Relaxed point defects in TiMoN2 (Imm2)

Each is one defect in a periodic cell, named by the atoms that it adds and removes. Nearby atoms may have rearranged, and its site needn't be the most stable one. Unless it was free, the lattice is the bulk crystal's, which may come from another functional.

One interstitial H atom (HMo10N20Ti10), relaxed in r2SCAN with the lattice free:
41
Lattice="-5.7067 -5.5422 -0.0018 -2.8518 5.5422 4.9643 -7.1344 2.7713 -2.4853" pbc="T T T"
H -11.411 -2.772 -1.684
N -12.86 -1.385 -0.815
N -9.962 -1.385 -0.816
N -7.127 -1.403 -0.831
N -9.988 1.396 -0.835
N -7.153 1.381 -0.813
N -4.256 1.38 -0.813
Mo -8.551 -2.773 -0.032
Mo -5.703 -2.774 -0.03
Ti -11.412 0.001 0.015
Ti -8.558 -0.002 0.021
Ti -5.704 -0.006 0.02
Ti -2.858 -0.006 0.02
Mo -8.566 2.769 -0.033
Mo -5.705 2.769 -0.001
Ti -8.559 5.541 0.015
N -8.553 -1.375 1.646
N -5.705 -1.372 1.647
N -14.263 1.357 1.622
N -11.406 1.37 1.645
N -8.559 1.371 1.647
N -5.704 1.38 1.643
N -2.851 1.371 1.65
N -11.404 4.168 1.646
N -8.56 4.17 1.649
N -5.704 4.16 1.643
Mo -9.984 -0.004 2.447
Mo -4.273 -0.001 2.448
Mo -7.131 0 2.45
Ti -12.775 2.768 2.46
Ti -9.973 2.77 2.5
Ti -7.131 2.772 2.499
Ti -4.274 2.769 2.501
Mo -9.981 5.541 2.453
Mo -7.132 5.54 2.451
N -9.983 1.396 4.13
N -7.129 1.41 4.106
N -7.13 4.139 4.131
N -4.279 4.14 4.131
Mo -5.704 2.767 4.934
Ti -2.908 5.539 4.947
